Relaxed structures: Fm-3m CsF(100) on Cmce LaOS(201)

3 cells of CsF(100) on 1 of LaOS(201), with [001] along [010]; the film is strained by −0.4% and −0.7% in the plane and +0.5% along its normal. The learned potential PET-MAD placed the film on the substrate, for up to three pairs of terminations. DFT then relaxed up to 6 Å on each side of the interface, with the rest of the substrate held and the rest of the film rigid, and the same atoms of each slab alone.

The interface (21 Cs, 21 F, 18 La, 18 O and 18 S atoms), relaxed in r2SCAN+rVV10:
96
Lattice="5.9275 0 0 -2.9637 8.8638 0 0 0 53.76" pbc="T T F"
S 4.667 0.843 6.594
O 1.775 4.88 6.691
La 0.291 3.347 7.091
S 0.141 0.544 8.119
La 2.875 5.381 8.476
O 4.566 3.624 8.714
O 1.632 3.463 8.979
La 3.195 1.593 9.144
S 0.786 7.49 9.356
S -0.757 6.521 10.429
La 0.094 3.405 10.755
O 1.579 1.47 10.986
O 4.525 1.611 11.074
La 2.972 8.54 11.342
S 2.227 5.52 11.558
S 3.703 4.492 12.668
La 2.964 1.43 12.902
O -1.514 8.43 13.218
O 1.45 8.43 13.218
La 0 6.566 13.534
S 0.739 3.503 13.769
S -0.739 2.513 14.871
La 2.964 8.315 15.105
O -1.45 6.451 15.421
O 1.514 6.451 15.421
La 2.964 4.587 15.737
S 2.224 1.524 15.972
S 3.703 0.535 17.074
La 0 6.336 17.308
O 1.45 4.472 17.625
O 4.413 4.472 17.625
La 0 2.608 17.941
S -2.224 8.409 18.175
S 2.224 7.42 19.277
La 2.964 4.357 19.512
O 1.514 2.494 19.828
O 4.478 2.494 19.828
La 2.964 0.629 20.144
S -0.739 6.431 20.378
S 0.72 5.419 21.491
La 0.033 2.369 21.724
O 1.444 0.496 21.953
O 4.393 0.53 22.076
La 2.888 7.509 22.352
S 3.688 4.379 22.64
S 2.163 3.452 23.769
La 2.876 0.426 23.893
O -1.481 7.429 24.063
O 1.404 7.274 24.386
La -0.19 5.51 24.552
S -0.086 1.572 24.98
La 3.086 7.493 26.076
O -1.385 5.851 26.338
S 1.439 1.215 26.405
F 2.455 7.238 28.32
Cs 2.866 3.931 28.487
Cs -0.357 7.025 29.126
F 2.765 1.104 29.316
Cs -0.256 1.335 29.342
F -0.052 4.168 29.288
Cs -0.15 4.144 32.146
F 2.827 4.199 32.078
F -0.233 7.114 32.091
Cs 2.733 7.062 32.146
F -0.188 1.121 32.213
Cs 2.766 1.255 32.178
Cs -0.192 1.184 35.129
F 2.772 1.184 35.129
F -0.192 4.138 35.129
Cs 2.772 4.138 35.129
Cs -0.192 7.093 35.129
F 2.772 7.093 35.129
F -0.192 1.184 38.119
Cs 2.772 1.184 38.119
Cs -0.192 4.138 38.119
F 2.772 4.138 38.119
F -0.192 7.093 38.119
Cs 2.772 7.093 38.119
Cs -0.192 1.184 41.109
F 2.772 1.184 41.109
F -0.192 4.138 41.109
Cs 2.772 4.138 41.109
Cs -0.192 7.093 41.109
F 2.772 7.093 41.109
Cs 2.78 1.191 44.107
Cs -0.184 4.146 44.107
Cs 2.78 7.101 44.107
F -0.194 1.19 44.177
F 2.769 4.145 44.177
F -0.195 7.1 44.177
F 2.767 1.184 47.016
F -0.196 4.138 47.016
F 2.767 7.093 47.016
Cs -0.193 1.184 47.13
Cs 2.771 4.139 47.13
Cs -0.193 7.094 47.13

The strained slab of Fm-3m CsF(100) alone (21 Cs and 21 F atoms), relaxed in r2SCAN+rVV10:
42
Lattice="5.9275 0 0 -2.9637 8.8638 0 0 0 32" pbc="T T F"
Cs -0.189 1.182 6.988
Cs 2.771 4.137 6.978
Cs -0.192 7.095 6.974
F 2.771 1.189 7.1
F -0.196 4.14 7.094
F 2.767 7.091 7.096
F -0.194 1.177 9.945
F 2.764 4.142 9.941
F -0.192 7.094 9.941
Cs 2.776 1.182 10.018
Cs -0.192 4.135 10.008
Cs 2.776 7.089 10.02
Cs -0.185 1.172 13.025
F 2.779 1.172 13.025
F -0.185 4.127 13.025
Cs 2.779 4.127 13.025
Cs -0.185 7.082 13.025
F 2.779 7.082 13.025
F -0.185 1.172 16.015
Cs 2.779 1.172 16.015
Cs -0.185 4.127 16.015
F 2.779 4.127 16.015
F -0.185 7.082 16.015
Cs 2.779 7.082 16.015
Cs -0.185 1.172 19.005
F 2.779 1.172 19.005
F -0.185 4.127 19.005
Cs 2.779 4.127 19.005
Cs -0.185 7.082 19.005
F 2.779 7.082 19.005
Cs 2.786 1.18 22.003
Cs -0.178 4.134 22.003
Cs 2.786 7.089 22.003
F -0.188 1.179 22.073
F 2.776 4.134 22.073
F -0.188 7.088 22.073
F 2.774 1.172 24.912
F -0.19 4.127 24.912
F 2.774 7.081 24.912
Cs -0.186 1.173 25.026
Cs 2.777 4.128 25.026
Cs -0.186 7.082 25.026
